Relaxed structures: amorphous La66Al34 oxynitride with 16% N

A learned potential made each cell by melting and quenching, and DFT then relaxed it at 0 K.

A cell of the glass, with its volume free (Al14La27N9O48), relaxed in r2SCAN+rVV10:
98
Lattice="11.458 0 0 0 11.458 0 0 0 11.458" pbc="T T T"
O 2.792 9.937 0.01
Al 2.217 2.564 0.096
O 1.535 4.184 0.081
O 5.574 5.812 0.297
O 11.309 9.445 0.282
O 8.185 6.464 0.684
O 3.784 2.824 0.956
O 1.467 1.345 1.174
O 10.593 4.574 1.261
La 3.311 5.284 1.298
La 7.014 11.361 1.312
La 3.718 0.212 1.516
La 9.144 2.71 1.492
O 5.413 9.707 1.649
O 6.845 3.273 1.715
O 3.364 7.571 1.946
La 1.461 8.927 1.991
La 7.18 5.55 2.541
O 0.261 6.917 2.546
O 10.184 0.992 2.702
Al -0.001 5.173 2.685
O 8.327 10.302 2.878
O 5.537 0.555 3.207
O 1.475 4.349 3.235
O 4.847 5.377 3.218
O 2.219 10.969 3.192
Al 9.825 10.925 3.517
La 0.966 1.67 3.551
O 11.176 9.784 3.573
La 5.453 2.863 3.764
O 8.201 7.179 3.881
La 4.394 7.642 3.91
O 10.301 5.02 4.035
O 7.433 3.936 4.367
O 3.159 2.328 4.452
O 2.327 8.721 4.498
La 10.499 7.445 4.554
Al 1.063 10.042 4.775
La 6.975 10.714 4.843
O 6.175 8.655 5.246
O 9.327 11.188 5.199
La 2.516 4.303 5.414
Al 7.522 7.491 5.438
La 3.652 0.196 5.537
O 11.134 2.711 5.559
N 1.331 0.157 5.658
Al 10.345 4.305 5.672
O 6.109 1.324 5.787
O 3.696 6.354 5.804
Al 7.183 4.544 6.02
O 0.226 8.956 6.057
La 8.625 1.716 6.301
N 5.33 3.978 6.362
O 8.937 7.995 6.39
O 11.378 5.524 6.493
N 6.775 6.286 6.534
N 8.846 4.106 6.782
La 2.323 8.101 6.841
Al 5.05 5.716 6.864
Al 5.44 2.332 7.161
O 3.915 9.801 7.167
O 7.484 10.403 7.34
La 0.628 1.425 7.422
La 10.01 9.915 7.453
N 3.805 1.611 7.654
O 1.679 3.686 7.699
La 5.994 8.561 7.86
Al 0.617 5.136 8.143
N 9.846 0.914 8.154
O 6.776 2.162 8.349
La 8.975 6.283 8.254
N 1.774 6.49 8.443
O 4.584 6.602 8.35
Al 2.928 2.855 8.753
O 1.052 10.289 8.959
O 10.177 8.208 9.227
La 9.055 3 9.323
Al 3.275 5.904 9.338
La 3.438 11.138 9.267
La 7.125 0.07 9.39
N 10.777 4.89 9.451
O 3.766 4.189 9.571
O 5.354 9.786 9.641
O 7.3 7.463 9.765
N 2.032 1.703 9.929
O 7.508 4.662 9.936
La 0.996 8.199 10.032
Al 7.059 6.075 10.834
O 3.004 6.829 10.83
La 0.175 0.295 10.889
O 5.263 0.729 11.047
La 5.768 3.078 10.96
O 7.928 1.786 11.135
O 10.633 2.522 11.084
Al 11.308 4.212 11.091
O 8.222 10.36 11.072
La 9.179 8.423 11.412
La 4.754 8.349 11.451

A cell of the glass, with its volume free (Al14La27N9O48), relaxed in r2SCAN+rVV10:
98
Lattice="11.5206 0 0 0 11.5206 0 0 0 11.5206" pbc="T T T"
O 1.565 3.695 0.103
Al 11.237 3.456 0.249
La 2.497 6.698 0.226
O 10.673 5.068 0.56
O 7.598 6.777 0.647
O 9.323 0.978 0.716
O 0.556 0.134 0.786
O 6.637 10.475 0.778
O 9.579 9.24 0.94
O 5.484 2.19 1.038
Al 2.265 0.397 1.162
O 4.323 5.139 1.238
La 6.718 4.564 1.49
La 4.474 9.454 1.692
Al 10.8 0.988 1.761
Al 1.603 3.253 1.85
La 7.347 0.903 2.015
N 11.346 2.746 2.008
O 2.596 7.946 2.147
La 0.338 9.261 2.117
N 2.725 1.865 2.195
Al 4.541 2.105 2.511
O 10.308 7.141 2.545
La 7.989 8.376 2.492
O 2.466 10.733 2.492
O 8.023 3.186 2.838
La 9.829 4.77 2.776
O 2.109 4.568 2.929
Al 3.864 4.889 2.911
O 10.451 11.445 3.125
O 4.719 0.469 3.263
N 4.999 3.513 3.549
Al 2.911 0.513 3.628
O 7.73 6.171 3.578
O 5.724 8.75 3.57
N 7.679 0.393 4.271
N 0.732 8.84 4.322
O 4.275 5.853 4.375
Al 9.307 11.052 4.449
O 9.041 9.253 4.506
La 2.761 7.751 4.561
La 1.281 3.082 4.933
O 10.578 4.748 4.962
La 10.562 7.364 4.962
La 7.319 2.683 5.097
N 2.199 0.966 5.197
Al 4.638 4.229 5.198
La 5.685 10.914 5.233
La 6.556 6.959 5.353
O 3.373 9.594 5.798
La 0.887 10.497 5.965
O 5.586 1.651 6.108
O 3.187 3.78 6.065
O 10.035 11.376 6.071
O 5.865 4.748 6.35
O 6.743 9.205 6.511
Al 10.204 4.226 6.595
O 8.583 7.059 6.609
O 2.02 6.758 6.676
O 11.027 8.683 6.81
O 11.5 3.07 6.882
O 8.749 3.288 6.948
La 9.009 9.444 7.298
La 3.587 1.572 7.398
Al 3.53 9.385 7.543
O 10.522 5.461 7.836
La 3.644 5.57 7.835
O 4.685 7.971 7.966
Al 5.891 9.327 8.028
La 10.128 1.281 8.072
N 4.701 10.727 8.09
Al 9.054 6.418 8.18
O 1.93 9.495 8.209
O 1.228 1.026 8.403
La 0.616 7.551 8.496
O 2.983 3.414 8.77
La 7.007 3.522 8.84
La 0.794 3.781 9.009
O 7.766 5.705 9.062
O 10.48 10.683 9.093
O 9.664 7.765 9.16
O 7.026 9.312 9.349
O 5.181 2.065 9.367
O 1.967 5.9 9.503
N 8.119 1.042 9.575
O 5.141 5.051 9.83
La 1.179 10.951 9.904
La 5.572 0.044 10.209
N 10.592 2.682 10.263
La 6.207 7.095 10.312
La 8.787 10.454 10.695
Al 8.931 2.119 10.85
La 3.973 3.352 10.885
O 0.668 8.132 11.151
O 3.259 0.005 11.307
O 7.779 3.407 11.26
La 9.999 7.107 11.448
O 4.368 8.053 11.387

A cell of the glass, with its volume free (Al14La27N9O48), relaxed in r2SCAN+rVV10:
98
Lattice="11.4714 0 0 0 11.4714 0 0 0 11.4714" pbc="T T T"
La 9.03 5.972 0.393
Al 4.975 2.234 0.513
O 3.824 0.936 0.726
O 6.858 4.973 0.692
O 7.749 7.89 0.837
Al 7.422 0.812 0.899
O 4.792 7.642 0.937
Al 4.667 10.796 0.94
O 0.34 1.655 0.987
La 4.447 5.312 1.079
O 10.988 7.339 1.072
La 1.259 11.039 1.051
La 9.094 9.695 1.219
O 2.639 3.787 1.348
Al 3.167 8.257 1.275
N 6.388 10.982 1.651
La 0.832 5.064 1.866
O 8.322 1.818 2.034
N 3.424 9.912 2.026
O 5.187 2.881 2.111
O 9.835 4.399 2.086
O 2.28 6.972 2.093
La 7.139 3.814 2.882
La 6.612 7.768 2.927
O 10.56 10.769 2.862
La 10.527 1.815 3.214
O 1.725 0.342 3.348
O 5.315 5.791 3.258
O 0.756 3.27 3.424
O 8.648 9.003 3.39
La 3.061 2.456 3.466
La 0.446 8.189 3.45
Al 9.714 5.144 3.731
O 8.176 6.042 3.651
Al 2.942 10.485 3.692
La 6.187 11.446 3.98
O 11.228 6.035 4.066
Al 9.571 10.201 4.269
O 2.903 4.658 4.472
Al 4.592 5.057 4.727
N 2.062 9.184 4.736
O 6.121 9.217 4.772
N 9.334 3.804 4.938
N 3.995 11.388 4.913
N 5.837 3.661 4.995
O 8.427 11.362 5.002
O 10.722 9.45 5.353
O 10.917 1.463 5.542
La 0.668 4.1 5.525
La 1.168 0.011 5.726
O 2.185 2.324 5.689
La 4.058 8.506 5.859
La 7.629 5.372 6.004
O 4.746 6.18 6.106
La 8.859 1.866 6.45
Al 5.703 2.917 6.647
Al 4.255 0.149 6.742
O 5.749 1.155 6.824
La 7.405 9.633 6.814
O 7.371 7.387 7.194
La 0.169 8.196 7.192
Al 2.704 2.631 7.359
O 9.913 6.157 7.371
O 7.161 3.537 7.535
O 4.304 3.398 7.588
N 4.855 10.082 7.648
O 2.553 7.829 7.716
N 2.713 0.8 7.812
O 8.253 0.291 7.994
N 1.601 4.011 8.025
O 9.535 8.803 7.999
La 3.543 5.649 8.105
O 0.608 10.408 8.101
Al 8.783 7.226 8.25
Al 1.136 0.513 8.811
La 11.106 4.926 9.058
O 11.149 1.437 9.238
La 3.006 9.726 9.229
La 6.222 0.13 9.278
La 9.799 10.677 9.339
O 7.419 9.719 9.462
O 0.077 7.2 9.64
O 8.14 6.611 9.747
O 5.053 6.036 9.802
La 6.649 4.241 9.85
O 9.037 4.053 10.172
O 1.848 0.162 10.373
La 6.222 8.019 10.481
O 4.779 10.159 10.732
O 4.427 3.422 10.808
La 2.115 2.654 10.883
O 0.307 4.195 11.132
Al 0.333 8.091 11.134
O 6.508 1.797 11.189
O 11.001 9.692 11.227
O 8.736 0.227 11.304
La 9.979 2.361 11.291
O 2.049 8.59 11.35

A cell of the glass, with its volume free (Al14La27N9O48), relaxed in r2SCAN+rVV10:
98
Lattice="11.5936 0 0 0 11.5936 0 0 0 11.5936" pbc="T T T"
Al 1.168 7.13 0.066
O 3.012 0.554 0.216
Al 11.15 1.797 0.217
La 9.995 5.041 0.223
N 7.224 11.068 0.361
La 1.358 10.208 0.494
O 2.658 7.911 0.758
N 10.052 2.936 1.066
La 8.045 1.626 1.318
O 4.448 5.369 1.351
O 0.186 6.422 1.357
O 0.634 1.239 1.477
La 9.308 8.598 1.472
O 4.818 10.109 1.625
Al 2.381 1.202 1.736
La 4.828 7.716 1.747
N 6.919 3.663 1.9
La 2.181 4.912 1.941
Al 6.554 10.449 1.917
O 11.321 9.668 2.027
O 8.825 6.31 2.144
O 3.08 2.725 2.218
O 7.171 8.928 2.564
Al 7.946 4.901 2.809
O 2.323 11.331 2.78
O 6.38 0.201 3.067
O 9.199 0.783 3.093
La 10.839 2.421 3.372
La 5.059 3.73 3.38
O 0.624 4.393 3.68
O 9.32 4.256 3.776
La 4.276 10.826 3.908
O 4.501 8.512 4.037
O 3.282 5.313 4.057
O 6.785 5.359 4.143
La 10.851 6.327 4.052
La 0.502 10.333 4.118
La 6.927 7.68 4.712
O 0.828 8.079 4.677
La 7.825 0.374 4.882
O 3.506 1.931 5.345
O 6.249 2.723 5.337
N 0.729 1.465 5.413
La 3.006 7.337 5.454
N 9.161 7.226 5.572
O 2.477 10.584 5.635
La 1.752 3.799 5.656
O 7.427 9.787 5.668
O 9.456 2.008 5.797
La 8.226 3.937 5.766
O 10.381 11.02 5.819
O 5.493 0.131 5.974
Al 2.297 0.756 6.015
Al 5.031 1.794 6.219
Al 10.827 1.065 6.361
O 11.105 5.35 6.464
O 5.338 7.435 6.633
La 9.38 9.215 6.818
O 3.011 5.325 6.94
Al 9.65 6.244 7.088
La 5.279 5.163 7.337
La 5.64 9.895 7.413
O 2.665 0.637 7.727
N 8.109 5.367 7.7
O 4.999 2.543 7.806
O 2.284 7.762 7.788
O 1.232 3.487 8.122
La 1.822 9.95 8.137
O 10.914 1.306 8.185
O 10.363 7.36 8.349
La 0.966 5.91 8.421
O 7.577 9.221 8.4
O 10.651 10.147 8.844
Al 11.379 2.917 8.913
O 6.281 0.104 8.98
Al 6.062 1.859 9.056
O 7.541 2.751 9.144
Al 8.426 4.277 9.174
O 3.888 9.724 9.229
O 10.216 4.134 9.297
Al 11.217 0.121 9.502
O 5.162 5.718 9.459
La 2.693 1.879 9.594
Al 10.646 8.513 9.748
La 7.384 7.221 9.756
O 1.266 11.397 9.923
La 3.656 7.44 9.972
La 8.335 10.801 10.017
N 0.72 8.39 10.429
O 5.051 2.064 10.498
O 0.489 2.415 10.451
N 7.94 5.166 10.72
O 1.812 5.75 10.72
N 9.166 8.543 10.821
O 10.281 0.46 10.954
La 4.921 11.027 11.014
O 5.551 8.097 11.122
La 5.856 4.249 11.391

A cell of the glass, with its volume free (Al14La28N10O48), relaxed in r2SCAN+rVV10:
100
Lattice="11.6176 0 0 0 11.6176 0 0 0 11.6176" pbc="T T T"
Al 3.911 0.942 0.041
La 8.106 6.967 0.131
Al 1.468 10.568 0.129
Al 10.486 0.933 0.429
O 1.22 4.968 0.435
La 3.484 4.746 0.497
O 9.085 9.111 0.48
O 5.605 1.064 0.621
La 4.196 8.376 0.604
O 1.806 8.931 0.666
La 7.086 10.629 0.778
O 11.551 11.139 0.861
O 2.829 11.385 0.903
O 3.267 2.349 0.99
N 11.304 2.397 1.042
La 0.504 6.948 1.201
O 6.417 8.18 1.412
O 9.035 0.557 1.487
O 5.54 4.331 1.597
O 7.685 2.941 1.906
La 10.119 3.761 2.338
O 3.066 6.688 2.29
La 1.411 1.454 2.395
O 8.102 5.668 2.543
La 5.05 2.115 2.744
Al 6.899 4.378 2.703
La 10.249 10.321 2.82
Al 8.165 1.475 2.863
O 11.577 8.484 2.97
La 2.254 9.462 3.151
O 11.301 5.66 3.252
O 8.012 9.841 3.303
La 7.06 7.713 3.579
N 6.702 0.636 3.677
N 0.94 11.23 3.892
Al 3.164 6.256 4.035
O 3.153 1.875 4.057
N 9.226 2.293 4.08
O 4.012 9.98 4.441
N 0.327 2.97 4.533
N 6.483 3.986 4.457
Al 0.581 4.794 4.496
O 4.895 6.437 4.68
Al 7.149 10.689 4.661
N 2.399 4.77 4.778
O 2.278 7.664 4.776
Al 2.173 2.953 5.066
La 8.909 5.073 5.133
La 11.42 7.781 5.129
O 9.051 7.361 5.186
O 6.485 9.094 5.326
O 10.47 10.023 5.336
Al 10.444 2.267 5.452
Al 0.281 11.172 5.598
Al 5.667 5.112 5.684
La 3.398 0.069 5.857
La 7.097 1.952 5.903
O 11.435 5.581 5.929
La 4.347 8.339 6.143
N 7.823 11.283 6.302
Al 9.582 11.021 6.527
N 10.789 0.824 6.557
O 7.14 5.76 6.634
O 2.353 2.253 6.683
O 9.311 3.282 6.677
O 5.16 1.036 6.99
N 1.386 10.648 6.962
O 4.643 4.672 7.074
La 8.015 8.424 7.184
La 1.624 5.062 7.488
O 3.945 10.042 7.661
O 2.861 6.98 7.851
O 9.639 10.124 8.052
O 6.024 8.257 8.169
La 0.93 0.941 8.393
La 4.22 2.674 8.374
La 8.591 4.786 8.574
La 1.985 9.069 8.629
O 6.891 2.62 8.675
La 8.785 1.257 8.834
O 11.103 5.359 8.827
La 5.625 10.865 8.922
La 5.127 6.181 8.967
O 1.608 3.259 9.09
O 9.066 7.324 9.262
Al 10.656 6.747 9.786
O 3.946 0.869 9.904
O 0.132 8.071 9.916
O 1.221 10.776 10.04
O 9.095 3.26 10.198
O 4.704 4.034 10.221
La 10.204 9.895 10.225
O 7.822 11.287 10.19
O 10.582 0.838 10.26
O 7.101 5.455 10.292
La 11.545 3.728 10.641
O 3.925 6.764 10.813
O 5.279 9.951 11.007
La 6.707 3.174 11.103
O 10.305 6.077 11.434

A cell of the glass, with its volume free (Al14La27N9O48), relaxed in r2SCAN+rVV10:
98
Lattice="11.4125 0 0 0 11.4125 0 0 0 11.4125" pbc="T T T"
O 4.276 4.212 0.118
O 6.533 6.492 0.302
La 5.77 8.654 0.414
La 11.011 3.685 0.482
O 0.695 5.905 0.638
Al 3.146 11.261 0.58
O 4.269 1.147 0.821
O 1.859 3.271 0.845
O 3.704 7.066 0.785
La 6.005 2.854 0.995
Al 2.593 8.374 1.211
O 1.662 0.281 1.399
O 7.279 0.711 1.361
O 3.75 9.826 1.412
O 9.275 5.479 1.68
La 10.65 7.523 1.762
La 2.548 5.311 1.857
O 10.629 10.198 1.87
O 9.832 2.408 1.998
La 7.138 6.085 2.55
N 1.841 7.9 2.83
O 5.839 8.588 2.769
La 9.426 0.474 2.937
La 2.337 2.101 2.877
O 8.608 7.932 3.039
La 5.311 11.243 2.977
O 7.123 3.82 3.112
O 0.766 4.007 3.15
O 4.849 2.326 3.33
La 1.243 10.281 3.423
O 4.995 5.322 3.691
Al 7.27 8.851 3.742
O 7.616 10.57 3.733
La 9.523 3.876 3.812
O 3.196 0.046 3.911
O 0.241 1.056 4.085
Al 5.649 3.683 4.164
O 11.111 6.246 4.317
La 4.105 7.411 4.313
Al 1.153 7.445 4.568
Al 0.783 4.83 4.711
O 11.306 8.829 4.747
N 2.236 5.894 5.076
O 8.414 1.87 5.157
O 2.399 2.513 5.336
N 7.011 7.986 5.319
O 5.404 10.329 5.32
O 8.566 5.299 5.544
La 9.428 7.616 5.462
Al 0.682 1.996 5.557
O 2.234 8.681 5.627
N 11.339 3.656 5.929
N 5.825 3.576 6.004
La 7.688 11.1 6.028
La 3.798 0.722 6.113
Al 7.415 2.656 6.401
Al 5.813 8.88 6.391
O 9.402 9.783 6.698
O 0.65 0.742 6.826
La 3.079 4.471 6.849
La 6.551 5.85 6.793
N 4.599 7.521 6.772
Al 3.196 8.611 7.139
La 0.318 9.729 7.055
O 6.259 1.276 7.152
La 10.013 4.944 7.459
O 3.632 10.296 7.541
O 10.743 7.373 7.673
O 6.682 9.695 7.703
O 3.755 2.284 8.004
Al 5.464 2.808 8.034
N 8.308 3.129 7.967
O 7.991 6.665 8.448
La 10.567 1.514 8.48
O 5.266 4.561 8.469
O 2.022 8.461 8.48
La 8.741 8.921 8.924
O 10.695 10.597 9.039
O 2.441 5.04 9.108
La 5.359 11.014 9.09
Al 7.74 2.583 9.625
O 6.018 2.047 9.669
O 10.53 4.812 9.746
La 0.586 6.831 9.804
Al 2.716 9.342 9.885
O 4.394 8.797 9.96
La 4.409 5.982 10.076
O 8.747 1.186 10.186
O 0.462 1.87 10.222
O 2.893 11.124 10.244
La 2.813 2.62 10.296
N 7.155 10.104 10.503
La 8.47 5.77 10.599
O 9.915 7.728 10.823
O 7.778 3.621 11.032
Al 7.782 0.166 11.22
N 1.517 8.858 11.215
La 0.11 10.819 11.223
